Relaxed structures: Zn0.9375Cd0.0625Se/ZnSe on GaAs(001)

Each layer is strained to the substrate's lattice, and an alloy is one quasirandom cell.

A superlattice of the two layers (CdSe48Zn47), relaxed in r2SCAN:
96
Lattice="7.9917 0 0 0 7.9917 0 0 0 34.0459" pbc="T T T"
Zn 0 0.002 0.725
Zn 3.996 0.002 0.725
Zn 0 3.994 0.725
Zn 3.996 3.994 0.725
Se 1.998 4.008 2.13
Se 5.994 4.001 2.145
Se 1.998 7.98 2.13
Se 5.994 7.987 2.145
Zn 1.998 1.998 3.52
Zn 5.994 1.998 3.552
Zn 1.998 5.994 3.565
Zn 5.994 5.994 3.571
Se 0.021 1.998 4.942
Se 3.975 1.998 4.942
Se 0.005 5.994 4.988
Se 3.991 5.994 4.988
Zn 0.027 0.022 6.38
Zn 3.969 0.022 6.38
Zn 0.027 3.974 6.38
Zn 3.969 3.974 6.38
Se 5.994 0.105 7.737
Se 5.994 3.891 7.737
Se 1.998 0 7.841
Se 1.998 3.996 7.841
Zn 1.998 1.998 9.269
Zn 5.994 1.998 9.271
Zn 1.998 5.994 9.27
Cd 5.994 5.994 9.272
Se 0.001 1.998 10.697
Se 3.995 1.998 10.697
Se 0.106 5.994 10.803
Se 3.89 5.994 10.803
Zn 0.022 0.028 12.159
Zn 3.974 0.028 12.159
Zn 0.022 3.968 12.159
Zn 3.974 3.968 12.159
Se 5.994 0.007 13.548
Se 5.994 3.989 13.548
Se 1.998 0.023 13.597
Se 1.998 3.972 13.597
Zn 1.998 1.998 15.026
Zn 5.994 1.998 14.978
Zn 1.998 5.994 14.981
Zn 5.994 5.994 14.96
Se 4.009 1.998 16.41
Se 7.978 1.998 16.41
Se 4.002 5.994 16.387
Se 7.985 5.994 16.387
Zn 4.001 4.002 17.812
Zn 7.986 4.002 17.812
Zn 4.001 7.985 17.812
Zn 7.986 7.985 17.812
Se 1.998 3.998 19.218
Se 5.994 3.999 19.229
Se 1.998 7.99 19.218
Se 5.994 7.989 19.229
Zn 1.998 1.998 20.632
Zn 5.994 1.998 20.638
Zn 1.998 5.994 20.636
Zn 5.994 5.994 20.644
Se 0.002 1.998 22.049
Se 3.994 1.998 22.049
Se 0.002 5.994 22.052
Se 3.994 5.994 22.052
Zn 0.001 0.001 23.465
Zn 3.995 0.001 23.465
Zn 0.001 3.995 23.465
Zn 3.995 3.995 23.465
Se 1.998 0 24.879
Se 5.994 0 24.877
Se 1.998 3.996 24.879
Se 5.994 3.996 24.877
Zn 1.998 1.998 26.293
Zn 5.994 1.998 26.292
Zn 1.998 5.994 26.292
Zn 5.994 5.994 26.292
Se 0 1.998 27.705
Se 3.996 1.998 27.705
Se 0 5.994 27.705
Se 3.996 5.994 27.705
Zn 0 0 29.119
Zn 3.995 0 29.119
Zn 0 3.996 29.119
Zn 3.995 3.996 29.119
Se 5.994 -0.001 30.531
Se 1.998 3.997 30.532
Se 5.994 3.997 30.531
Se 1.998 7.991 30.532
Zn 1.998 1.998 31.943
Zn 5.994 1.998 31.941
Zn 5.994 5.994 31.947
Zn 1.998 5.994 31.951
Se 3.997 1.998 33.358
Se 7.991 1.998 33.358
Se 3.998 5.994 33.358
Se 7.99 5.994 33.358
